Relaxed structures from a DFT study of B on Ge's site at the I3 (T2) stacking fault on (0001) in Ge (P63/mmc)

They can include metastable forms, forms that only their symmetry keeps from distorting, and reference structures, such as a clean host or a free molecule. Many lattices were held, and may come from another functional. Learned potentials proposed many of the starting structures, and made any amorphous part.

A periodic cell with the fault and a point defect at one site (1 B and 191 Ge atoms, charge -1), relaxed in r2SCAN:
192
Lattice="11.9986 -6.9274 0 0 13.8548 0 0 0 26.3789" pbc="T T T"
Ge 6.001 -3.464 0.023
Ge 9.999 -3.463 0.022
Ge 0.001 0 0.023
Ge 4 0.001 0.023
Ge 7.999 0.001 0.023
Ge 2.001 3.464 0.023
Ge 6 3.464 0.022
Ge 10 3.464 0.023
Ge 0 6.929 0.022
Ge 4 6.928 0.023
Ge 8 6.929 0.023
Ge 2 10.391 0.023
Ge 6 -3.465 2.499
Ge 9.998 -3.464 2.499
Ge 0.001 0.001 2.497
Ge 4 0 2.497
Ge 7.999 0.001 2.496
Ge 2 3.464 2.497
Ge 6 3.464 2.496
Ge 10 3.464 2.499
Ge -0.001 6.929 2.499
Ge 4 6.927 2.497
Ge 8 6.929 2.499
Ge 1.999 10.39 2.499
Ge 10.001 -5.774 3.338
Ge 3.999 -2.31 3.332
Ge 7.998 -2.307 3.337
Ge 11.997 -2.309 3.332
Ge 1.999 1.155 3.332
Ge 5.999 1.155 3.331
Ge 9.995 1.154 3.338
Ge 3.999 4.618 3.331
Ge 7.999 4.618 3.332
Ge 2.001 8.08 3.337
Ge 5.997 8.08 3.338
Ge 0 11.548 3.338
Ge 10.005 -5.774 5.815
Ge 3.999 -2.308 5.807
Ge 7.995 -2.303 5.814
Ge 2.002 1.157 5.805
Ge 5.995 1.156 5.804
Ge 9.991 1.154 5.814
Ge 0 4.618 5.807
Ge 3.999 4.614 5.804
Ge 7.998 4.618 5.807
Ge 2.003 8.076 5.814
Ge 5.994 8.076 5.815
Ge 0.002 11.553 5.815
Ge 9.997 -3.461 6.641
Ge 4 0.002 6.642
Ge 11.996 0.001 6.641
Ge 2.001 3.464 6.642
Ge 5.998 3.463 6.642
Ge 10.001 3.467 6.642
Ge 8.002 6.928 6.642
Ge 2.001 10.389 6.642
Ge 5.998 10.389 6.641
Ge 0.013 0.008 6.663
Ge 7.986 0.008 6.662
Ge 4 6.913 6.663
Ge 9.999 -3.459 9.117
Ge 3.999 0.014 9.116
Ge 7.968 0.017 9.149
Ge 11.994 -0.004 9.117
Ge 2.012 3.456 9.116
Ge 5.986 3.456 9.116
Ge 9.997 3.468 9.118
Ge 3.998 6.891 9.15
Ge 8.002 6.923 9.118
Ge 2.004 10.39 9.117
Ge 5.993 10.389 9.117
Ge 0.03 0.018 9.15
Ge 10.003 -5.772 9.941
Ge 3.998 -2.3 9.941
Ge 7.993 -2.306 9.94
Ge 9.991 1.155 9.941
Ge 0.007 4.612 9.941
Ge 7.989 4.612 9.941
Ge 2 8.075 9.94
Ge 5.995 8.075 9.941
Ge 0.002 11.55 9.941
Ge 2.03 1.172 10.011
Ge 5.966 1.172 10.011
Ge 3.999 4.58 10.011
Ge 10.041 -5.757 12.393
Ge 4 -2.307 12.395
Ge 7.966 -2.281 12.393
Ge 9.957 1.169 12.393
Ge 0.003 4.617 12.395
Ge 7.998 4.617 12.395
Ge 2.007 8.038 12.393
Ge 5.99 8.037 12.393
Ge 0.034 11.575 12.393
Ge 2.247 1.298 12.484
Ge 5.754 1.296 12.482
Ge 4 4.332 12.483
Ge 9.993 -1.152 13.202
Ge 2.035 -1.079 13.197
Ge 5.963 -1.08 13.197
Ge 0.084 2.302 13.197
B 4 2.307 13.198
Ge 7.915 2.302 13.196
Ge 2.048 5.704 13.196
Ge 5.951 5.703 13.196
Ge 10.004 5.777 13.203
Ge -0.001 9.237 13.201
Ge 3.998 9.23 13.202
Ge 7.998 9.235 13.202
Ge 4 2.309 15.377
Ge 10 -1.156 15.681
Ge 2.002 -1.144 15.674
Ge 5.998 -1.146 15.673
Ge 0.011 2.306 15.674
Ge 7.988 2.306 15.673
Ge 11.997 2.31 15.679
Ge 2.008 5.766 15.673
Ge 5.991 5.765 15.673
Ge 9.997 5.772 15.681
Ge 3.999 9.238 15.681
Ge 7.999 9.235 15.679
Ge 2.054 1.186 16.444
Ge 5.948 1.184 16.444
Ge 4 4.558 16.444
Ge 10.005 -5.769 16.5
Ge 4.001 -2.304 16.501
Ge 7.996 -2.308 16.5
Ge 9.994 1.157 16.499
Ge 0.006 4.616 16.501
Ge 7.995 4.616 16.501
Ge 1.999 8.077 16.499
Ge 6 8.076 16.499
Ge 0.006 11.549 16.5
Ge 2.02 1.166 18.911
Ge 5.979 1.166 18.911
Ge 3.999 4.594 18.911
Ge 10.001 -5.772 18.953
Ge 4 -2.308 18.953
Ge 7.997 -2.309 18.952
Ge 9.996 1.156 18.952
Ge 0.002 4.617 18.953
Ge 7.997 4.617 18.953
Ge 1.999 8.079 18.952
Ge 5.999 8.079 18.952
Ge 0.002 11.547 18.953
Ge 10 -3.461 19.782
Ge 0.018 0.01 19.76
Ge 4.001 0.005 19.776
Ge 7.983 0.01 19.759
Ge 11.997 -0.001 19.782
Ge 2.005 3.461 19.776
Ge 5.996 3.461 19.776
Ge 9.999 3.466 19.782
Ge 4 6.908 19.759
Ge 8.002 6.926 19.782
Ge 2.003 10.39 19.782
Ge 5.999 10.39 19.782
Ge 0.008 0.004 22.243
Ge 7.993 0.005 22.242
Ge 4.001 6.92 22.243
Ge 6 -3.464 22.258
Ge 10 -3.462 22.257
Ge 4.001 0.003 22.253
Ge 2.003 3.463 22.253
Ge 5.999 3.463 22.253
Ge 10.001 3.465 22.257
Ge 0.001 6.928 22.258
Ge 8.002 6.928 22.257
Ge 2.002 10.39 22.257
Ge 10.003 -5.773 23.088
Ge 4 -2.308 23.091
Ge 7.999 -2.305 23.088
Ge 2.002 1.155 23.092
Ge 5.998 1.155 23.092
Ge 9.995 1.154 23.088
Ge 0.002 4.617 23.091
Ge 4 4.617 23.092
Ge 7.999 4.618 23.091
Ge 2.004 8.079 23.088
Ge 5.997 8.079 23.088
Ge 0.002 11.549 23.088
Ge 10 -5.773 25.564
Ge 3.999 -2.309 25.566
Ge 7.999 -2.308 25.563
Ge 2 1.155 25.566
Ge 5.999 1.155 25.566
Ge 9.997 1.154 25.563
Ge 0 4.618 25.566
Ge 3.999 4.618 25.566
Ge 7.999 4.618 25.566
Ge 2.001 8.081 25.564
Ge 5.998 8.081 25.564
Ge 0 11.547 25.564

A periodic cell with the fault and a point defect at one site (1 B and 191 Ge atoms, charge -1), relaxed in r2SCAN:
192
Lattice="11.9986 -6.9274 0 0 13.8548 0 0 0 26.3789" pbc="T T T"
Ge 6 -3.464 0.026
Ge 10 -3.464 0.03
Ge 0.001 -0.001 0.024
Ge 4.001 -0.001 0.024
Ge 8 0 0.026
Ge 2.001 3.464 0.025
Ge 6.001 3.463 0.03
Ge 10.001 3.463 0.026
Ge 0.001 6.926 0.026
Ge 4.001 6.926 0.026
Ge 8.001 6.927 0.026
Ge 2.001 10.39 0.03
Ge 5.999 -3.461 2.501
Ge 10.003 -3.465 2.506
Ge 0.002 0.001 2.497
Ge 4.001 0.001 2.498
Ge 7.998 0.001 2.502
Ge 2.002 3.464 2.498
Ge 5.998 3.462 2.506
Ge 10.003 3.466 2.502
Ge 0.002 6.925 2.502
Ge 4.001 6.925 2.502
Ge 8.003 6.929 2.501
Ge 2.002 10.395 2.506
Ge 10.004 -5.776 3.344
Ge 4 -2.304 3.344
Ge 8.001 -2.31 3.334
Ge 2.001 1.154 3.331
Ge 5.996 1.152 3.344
Ge 10 1.154 3.333
Ge 0.005 4.615 3.344
Ge 3.996 4.616 3.344
Ge 7.999 4.618 3.334
Ge 2.001 8.083 3.334
Ge 6 8.082 3.333
Ge 0.001 11.551 3.344
Ge 10.013 -5.776 5.822
Ge 3.998 -2.295 5.822
Ge 8.001 -2.308 5.807
Ge 2.001 1.155 5.801
Ge 5.988 1.151 5.822
Ge 10 1.155 5.806
Ge 0.011 4.61 5.822
Ge 3.99 4.61 5.822
Ge 8 4.619 5.807
Ge 2.001 8.083 5.807
Ge 6 8.083 5.805
Ge 0.004 11.56 5.822
Ge 5.999 -3.46 6.639
Ge 10.001 -3.462 6.643
Ge 7.999 0.003 6.64
Ge 6.001 3.465 6.643
Ge 10.003 3.467 6.639
Ge 0.002 6.926 6.639
Ge 4.002 6.926 6.64
Ge 8.003 6.93 6.639
Ge 2.002 10.392 6.643
Ge 0.022 0.013 6.681
Ge 3.982 0.013 6.681
Ge 2.002 3.442 6.681
Ge 5.999 -3.46 9.114
Ge 10.01 -3.468 9.117
Ge 7.996 0.001 9.114
Ge 5.99 3.459 9.117
Ge 10.001 3.467 9.114
Ge 0.002 6.926 9.114
Ge 3.998 6.925 9.114
Ge 8.003 6.928 9.114
Ge 2.001 10.403 9.117
Ge 0.055 0.032 9.17
Ge 3.946 0.032 9.17
Ge 2 3.402 9.171
Ge 4.003 -2.295 9.941
Ge 8.006 -2.312 9.932
Ge 5.989 1.145 9.941
Ge 9.999 1.155 9.935
Ge 0.014 4.615 9.941
Ge 3.985 4.615 9.941
Ge 7.992 4.615 9.932
Ge 11.995 4.632 9.941
Ge 2 8.09 9.932
Ge 5.999 8.083 9.935
Ge 10.008 8.072 9.941
Ge 1.999 1.155 10.233
Ge 10.083 -5.761 12.392
Ge 8.004 -2.31 12.384
Ge 3.949 -2.242 12.392
B 2.001 1.155 12.384
Ge 5.917 1.166 12.392
Ge 10 1.156 12.39
Ge 0.033 4.541 12.392
Ge 3.968 4.541 12.392
Ge 7.995 4.616 12.384
Ge 2.001 8.087 12.384
Ge 6.001 8.083 12.389
Ge 0.052 11.613 12.392
Ge 2 -0.869 13.103
Ge 0.247 2.166 13.104
Ge 3.753 2.167 13.103
Ge 8.041 -4.629 13.198
Ge 5.996 -1.153 13.189
Ge 10.03 -1.184 13.198
Ge 7.957 2.298 13.198
Ge 5.968 5.743 13.198
Ge 1.999 5.769 13.189
Ge 10.002 5.775 13.189
Ge 0.011 9.279 13.198
Ge 3.99 9.278 13.198
Ge 1.999 -1.111 15.605
Ge 0.038 2.286 15.605
Ge 3.96 2.286 15.605
Ge 8.008 -4.622 15.675
Ge 6 -1.156 15.667
Ge 10.006 -1.162 15.675
Ge 7.989 2.305 15.675
Ge 1.999 5.773 15.668
Ge 5.991 5.765 15.675
Ge 9.997 5.771 15.667
Ge 0.002 9.245 15.675
Ge 3.997 9.245 15.675
Ge 10.025 -5.767 16.477
Ge 3.981 -2.29 16.477
Ge 8 -2.31 16.499
Ge 2 1.154 16.534
Ge 5.973 1.161 16.477
Ge 9.999 1.154 16.495
Ge 0.008 4.592 16.477
Ge 3.992 4.591 16.477
Ge 7.999 4.617 16.499
Ge 2.001 8.082 16.499
Ge 6 8.081 16.494
Ge 0.019 11.565 16.477
Ge 10.008 -5.772 18.938
Ge 3.991 -2.304 18.937
Ge 5.988 1.155 18.938
Ge 9.998 1.152 18.949
Ge 0.001 4.606 18.938
Ge 3.995 4.605 18.938
Ge 5.998 8.08 18.949
Ge 0.007 11.551 18.938
Ge 7.998 -2.311 18.952
Ge 1.998 1.152 18.976
Ge 7.998 4.616 18.952
Ge 1.999 8.079 18.952
Ge 10 -3.466 19.779
Ge 4 -0.002 19.79
Ge 7.992 0.003 19.773
Ge 1.999 3.463 19.79
Ge 5.997 3.461 19.779
Ge 10.005 3.465 19.773
Ge -0.001 6.918 19.773
Ge 4 6.918 19.773
Ge 8.005 6.93 19.773
Ge 11.997 6.925 19.79
Ge 2 10.391 19.779
Ge 5.992 10.393 19.773
Ge 10 -3.465 22.257
Ge 4.002 -0.002 22.264
Ge 7.998 0.001 22.253
Ge 2 3.465 22.264
Ge 6 3.462 22.257
Ge 10.002 3.463 22.253
Ge 0 6.923 22.253
Ge 4.001 6.923 22.253
Ge 8.002 6.928 22.253
Ge 11.997 6.925 22.264
Ge 2.001 10.39 22.257
Ge 5.997 10.391 22.253
Ge 9.998 -5.773 23.096
Ge 7.998 -2.31 23.091
Ge 11.997 -2.311 23.096
Ge 2 1.153 23.095
Ge 6 1.154 23.096
Ge 9.999 1.153 23.09
Ge 4.001 4.617 23.096
Ge 8 4.617 23.091
Ge 2 8.079 23.091
Ge 5.999 8.08 23.089
Ge 0.001 11.542 23.096
Ge 3.999 11.543 23.096
Ge 9.999 -5.773 25.57
Ge 7.999 -2.31 25.568
Ge 2 1.154 25.569
Ge 6 1.155 25.57
Ge 9.999 1.153 25.567
Ge -0.001 4.617 25.57
Ge 4.001 4.617 25.57
Ge 8 4.617 25.568
Ge 2 8.08 25.568
Ge 6 8.081 25.567
Ge 0.001 11.543 25.57
Ge 3.999 11.544 25.57

A periodic cell with the fault and a point defect at one site (1 B and 191 Ge atoms, charge -1), relaxed in r2SCAN:
192
Lattice="11.9986 -6.9274 0 0 13.8548 0 0 0 26.3789" pbc="T T T"
Ge 5.999 -3.463 0.034
Ge 10.001 -3.464 0.036
Ge 0 -0.001 0.023
Ge 4.002 -0.001 0.023
Ge 7.999 0.002 0.034
Ge 2.001 3.466 0.023
Ge 5.999 3.463 0.036
Ge 10.002 3.465 0.034
Ge 0.001 6.926 0.034
Ge 4.001 6.926 0.034
Ge 8.002 6.929 0.034
Ge 2.001 10.393 0.036
Ge 5.996 -3.46 2.51
Ge 10.005 -3.466 2.513
Ge 0.001 0 2.494
Ge 4.001 0 2.494
Ge 7.995 0.003 2.51
Ge 2.001 3.464 2.494
Ge 5.995 3.461 2.513
Ge 10.005 3.467 2.51
Ge 0.001 6.922 2.51
Ge 4.001 6.922 2.51
Ge 8.005 6.93 2.51
Ge 2.001 10.397 2.513
Ge 8.001 -2.31 3.338
Ge 2 1.154 3.314
Ge 9.999 1.154 3.34
Ge 7.998 4.617 3.337
Ge 2 8.083 3.338
Ge 6 8.082 3.34
Ge 10.009 -5.777 3.352
Ge 3.998 -2.299 3.353
Ge 5.99 1.151 3.353
Ge 0.008 4.612 3.352
Ge 3.992 4.612 3.352
Ge 0.002 11.555 3.352
Ge 10.026 -5.78 5.832
Ge 3.993 -2.283 5.833
Ge 8 -2.309 5.81
Ge 5.974 1.147 5.833
Ge 2 1.155 5.774
Ge 9.999 1.154 5.814
Ge 0.02 4.599 5.832
Ge 3.981 4.599 5.832
Ge 8 4.618 5.81
Ge 2.001 8.082 5.81
Ge 6 8.082 5.814
Ge 0.008 11.572 5.832
Ge 5.994 -3.456 6.638
Ge 10 -3.463 6.645
Ge 7.991 0.003 6.638
Ge 6.002 3.465 6.645
Ge 10.007 3.471 6.638
Ge 0.004 6.919 6.638
Ge 3.999 6.919 6.638
Ge 8.01 6.931 6.638
Ge 2.001 10.391 6.645
Ge 0.04 0.023 6.707
Ge 3.962 0.023 6.707
Ge 2.002 3.42 6.707
Ge 10.003 -3.465 9.12
Ge 5.969 -3.434 9.112
Ge 7.957 0.011 9.112
Ge 5.997 3.462 9.121
Ge 10.03 3.493 9.112
Ge 0.011 6.886 9.112
Ge 3.989 6.885 9.112
Ge 8.041 6.939 9.112
Ge 2.001 10.395 9.121
Ge 0.246 0.141 9.205
Ge 3.753 0.143 9.206
Ge 2.001 3.179 9.205
Ge 10.082 -5.784 9.918
Ge 7.995 -2.308 9.926
Ge 3.968 -2.231 9.917
Ge 5.915 1.143 9.918
B 1.998 1.154 9.926
Ge 9.998 1.154 9.92
Ge 0.052 4.551 9.917
Ge 3.948 4.551 9.918
Ge 8.003 4.62 9.926
Ge 1.999 8.077 9.926
Ge 5.999 8.081 9.92
Ge 0.032 11.622 9.918
Ge 2.001 1.154 12.077
Ge 10.01 -5.763 12.368
Ge 7.993 -2.305 12.378
Ge 11.996 -2.323 12.368
Ge 5.99 1.164 12.369
Ge 10 1.155 12.374
Ge 4.004 4.605 12.369
Ge 8.007 4.622 12.378
Ge 2.001 8.074 12.378
Ge 6.001 8.082 12.374
Ge 0.014 11.549 12.369
Ge 3.987 11.549 12.368
Ge 2 -1.093 13.14
Ge 0.054 2.277 13.139
Ge 3.945 2.277 13.139
Ge 8.003 -4.618 13.196
Ge 10.001 -1.158 13.196
Ge 5.989 -1.149 13.193
Ge 7.996 2.309 13.196
Ge 2 5.761 13.193
Ge 5.998 5.77 13.196
Ge 10.009 5.778 13.193
Ge 0.002 9.239 13.196
Ge 3.998 9.239 13.196
Ge 1.999 -1.132 15.631
Ge 0.02 2.297 15.631
Ge 3.979 2.297 15.631
Ge 8.001 -4.62 15.674
Ge 5.999 -1.155 15.67
Ge 10.001 -1.157 15.674
Ge 7.996 2.307 15.674
Ge 2 5.772 15.67
Ge 5.997 5.771 15.674
Ge 9.999 5.772 15.67
Ge 0 9.238 15.674
Ge 3.999 9.239 15.674
Ge 10.012 -5.769 16.487
Ge 3.99 -2.3 16.488
Ge 7.999 -2.309 16.502
Ge 2 1.154 16.508
Ge 5.987 1.159 16.487
Ge 9.999 1.154 16.503
Ge 0.004 4.605 16.487
Ge 3.997 4.605 16.487
Ge 8 4.618 16.502
Ge 2.001 8.081 16.502
Ge 6 8.082 16.503
Ge 0.011 11.554 16.487
Ge 10.003 -5.771 18.946
Ge 3.994 -2.307 18.946
Ge 5.993 1.157 18.946
Ge -0.001 4.611 18.946
Ge 3.999 4.612 18.946
Ge 0.004 11.548 18.946
Ge 7.998 -2.31 18.956
Ge 1.999 1.154 18.96
Ge 9.998 1.154 18.957
Ge 7.999 4.618 18.956
Ge 1.999 8.08 18.956
Ge 5.999 8.081 18.957
Ge 5.995 -3.462 19.782
Ge 9.999 -3.464 19.785
Ge 0 0 19.786
Ge 3.999 0 19.786
Ge 7.995 0.002 19.782
Ge 2 3.463 19.786
Ge 5.999 3.463 19.785
Ge 10.003 3.466 19.782
Ge 0 6.922 19.782
Ge 4 6.923 19.782
Ge 8.003 6.929 19.782
Ge 2 10.391 19.785
Ge 5.999 -3.463 22.261
Ge 9.999 -3.463 22.262
Ge 0 0 22.263
Ge 4.002 0 22.263
Ge 7.999 0.001 22.261
Ge 2.001 3.465 22.263
Ge 6.001 3.464 22.262
Ge 10.001 3.465 22.261
Ge 0.001 6.926 22.261
Ge 4.001 6.926 22.261
Ge 8.001 6.928 22.261
Ge 2.001 10.39 22.262
Ge 9.998 -5.772 23.098
Ge 7.998 -2.309 23.1
Ge 2 1.154 23.096
Ge 6 1.155 23.099
Ge 9.999 1.154 23.098
Ge -0.001 4.618 23.098
Ge 4.001 4.618 23.099
Ge 8 4.619 23.1
Ge 2 8.081 23.1
Ge 5.999 8.082 23.098
Ge 0.001 11.545 23.098
Ge 3.999 11.545 23.099
Ge 9.998 -5.772 25.572
Ge 7.999 -2.309 25.577
Ge 11.997 -2.309 25.572
Ge 2 1.154 25.57
Ge 6 1.156 25.572
Ge 9.999 1.154 25.576
Ge 4.001 4.618 25.572
Ge 7.999 4.618 25.578
Ge 2 8.082 25.578
Ge 6 8.082 25.576
Ge 0.001 11.544 25.572
Ge 3.999 11.544 25.572

A periodic cell with the fault and a point defect at one site (1 B and 191 Ge atoms, charge -1), relaxed in r2SCAN:
192
Lattice="11.9986 -6.9274 0 0 13.8548 0 0 0 26.3789" pbc="T T T"
Ge 6 -3.463 0.03
Ge 10 -3.469 0.041
Ge 0.001 0 0.027
Ge 3.996 0.003 0.041
Ge 8 0 0.031
Ge 2.001 3.459 0.041
Ge 6.001 3.464 0.03
Ge 10.005 3.467 0.041
Ge 0.001 6.927 0.03
Ge 4.001 6.928 0.031
Ge 8.005 6.93 0.041
Ge 1.996 10.394 0.041
Ge 6.002 -3.464 2.503
Ge 10.003 -3.476 2.519
Ge 0.001 0 2.498
Ge 3.987 0.004 2.518
Ge 8 0 2.504
Ge 1.998 3.451 2.518
Ge 5.999 3.463 2.502
Ge 10.01 3.474 2.519
Ge 0.001 6.929 2.502
Ge 4.001 6.928 2.504
Ge 8.013 6.932 2.519
Ge 1.991 10.401 2.518
Ge 4.001 -2.31 3.338
Ge 8.002 -2.311 3.337
Ge 5.996 1.153 3.336
Ge 10 1.158 3.337
Ge 0 4.62 3.338
Ge 3.997 4.616 3.336
Ge 7.997 4.617 3.338
Ge 2 8.085 3.336
Ge 6.003 8.08 3.337
Ge 10.019 -5.784 3.377
Ge 1.98 1.143 3.377
Ge 0 11.569 3.377
Ge 3.996 -2.307 5.809
Ge 8.004 -2.313 5.809
Ge 5.994 1.152 5.808
Ge 10.001 1.161 5.809
Ge 0.001 4.614 5.809
Ge 3.995 4.614 5.808
Ge 8.003 4.621 5.809
Ge 1.999 8.088 5.808
Ge 6.006 8.08 5.809
Ge 10.051 -5.803 5.864
Ge 1.948 1.124 5.863
Ge 0 11.606 5.863
Ge 6 -3.462 6.633
Ge 10.003 -3.473 6.639
Ge 3.99 0.003 6.639
Ge 8.001 0.001 6.63
Ge 1.998 3.454 6.639
Ge 6.002 3.465 6.633
Ge 10.008 3.472 6.64
Ge 0.002 6.927 6.633
Ge 4.001 6.928 6.631
Ge 8.011 6.931 6.64
Ge 1.993 10.399 6.639
Ge 0.001 0.001 6.929
Ge 6.006 -3.467 9.108
Ge 10.035 -3.54 9.113
B 0 0 9.108
Ge 3.915 0.007 9.113
Ge 8 0 9.105
Ge 1.964 3.386 9.113
Ge 5.993 3.46 9.108
Ge 10.048 3.534 9.113
Ge 0.001 6.934 9.108
Ge 4.001 6.927 9.106
Ge 8.084 6.935 9.113
Ge 1.951 10.46 9.113
Ge 10.246 -5.916 9.827
Ge 1.751 1.011 9.826
Ge -0.001 11.831 9.826
Ge 8.033 -2.338 9.917
Ge 5.956 1.138 9.916
Ge 10.006 1.199 9.917
Ge -0.001 4.616 9.915
Ge 3.964 4.589 9.916
Ge 8 4.619 9.916
Ge 1.992 8.125 9.917
Ge 6.041 8.066 9.917
Ge 3.997 11.546 9.916
Ge 10.033 -5.792 12.299
Ge 1.968 1.136 12.298
Ge 0.001 11.584 12.298
Ge 3.992 -2.304 12.37
Ge 8.005 -2.313 12.369
Ge 5.994 1.153 12.368
Ge 10.001 1.161 12.369
Ge 0.001 4.609 12.37
Ge 3.996 4.614 12.369
Ge 8.008 4.623 12.37
Ge 1.999 8.089 12.369
Ge 6.007 8.081 12.369
Ge 8.031 -4.636 13.16
Ge 5.998 -1.16 13.194
Ge 10.004 -1.152 13.194
Ge 1.987 -1.147 13.195
Ge 0 2.294 13.195
Ge 3.968 2.291 13.159
Ge 7.995 2.312 13.193
Ge 1.995 5.775 13.194
Ge 6 5.768 13.194
Ge 10.011 5.78 13.195
Ge 4.004 9.24 13.194
Ge 0 9.273 13.16
Ge 8.012 -4.626 15.65
Ge 3.986 2.301 15.649
Ge 0 9.252 15.649
Ge 1.999 -1.154 15.672
Ge 6.001 -1.157 15.672
Ge 10 -1.151 15.672
Ge 0 2.308 15.673
Ge 7.995 2.309 15.672
Ge 1.998 5.776 15.672
Ge 5.997 5.77 15.672
Ge 9.999 5.773 15.673
Ge 4.003 9.236 15.672
Ge 10.003 -5.774 16.506
Ge 4 -2.309 16.503
Ge 8.003 -2.316 16.495
Ge 1.997 1.153 16.506
Ge 5.992 1.156 16.495
Ge 10.004 1.162 16.495
Ge 0.001 4.618 16.503
Ge 3.997 4.611 16.495
Ge 8 4.619 16.503
Ge 1.996 8.089 16.495
Ge 6.008 8.083 16.495
Ge 0.001 11.55 16.506
Ge 9.998 -5.773 18.96
Ge 3.999 -2.31 18.958
Ge 7.999 -2.313 18.953
Ge 1.999 1.154 18.96
Ge 5.995 1.155 18.952
Ge 10.001 1.157 18.952
Ge -0.001 4.619 18.958
Ge 3.998 4.614 18.952
Ge 7.997 4.617 18.958
Ge 1.996 8.084 18.952
Ge 6.002 8.083 18.953
Ge -0.001 11.545 18.96
Ge 6 -3.464 19.79
Ge 9.999 -3.463 19.79
Ge 0 0 19.79
Ge 3.999 -0.001 19.789
Ge 7.999 0 19.78
Ge 1.999 3.464 19.789
Ge 5.999 3.463 19.79
Ge 9.998 3.464 19.79
Ge 0 6.928 19.79
Ge 4 6.927 19.78
Ge 7.999 6.927 19.79
Ge 2 10.391 19.789
Ge 6 -3.463 22.268
Ge 10 -3.463 22.266
Ge 0.001 0 22.266
Ge 4.001 0 22.266
Ge 8 0 22.261
Ge 2 3.465 22.266
Ge 6 3.464 22.268
Ge 9.999 3.464 22.266
Ge 0.001 6.928 22.268
Ge 4 6.928 22.261
Ge 8 6.927 22.266
Ge 2.001 10.392 22.266
Ge 9.998 -5.773 23.1
Ge 3.999 -2.309 23.106
Ge 8 -2.309 23.102
Ge 2 1.155 23.1
Ge 5.999 1.153 23.102
Ge 9.998 1.155 23.102
Ge 0 4.617 23.106
Ge 3.998 4.619 23.102
Ge 8 4.619 23.106
Ge 2.001 8.083 23.102
Ge 5.999 8.08 23.102
Ge 0 11.545 23.1
Ge 9.999 -5.773 25.574
Ge 3.996 -2.307 25.582
Ge 8.002 -2.311 25.578
Ge 2 1.154 25.573
Ge 5.997 1.153 25.577
Ge 9.999 1.157 25.577
Ge 0 4.614 25.582
Ge 3.997 4.617 25.577
Ge 8.002 4.62 25.582
Ge 2 8.085 25.577
Ge 6.002 8.08 25.578
Ge 0 11.546 25.574
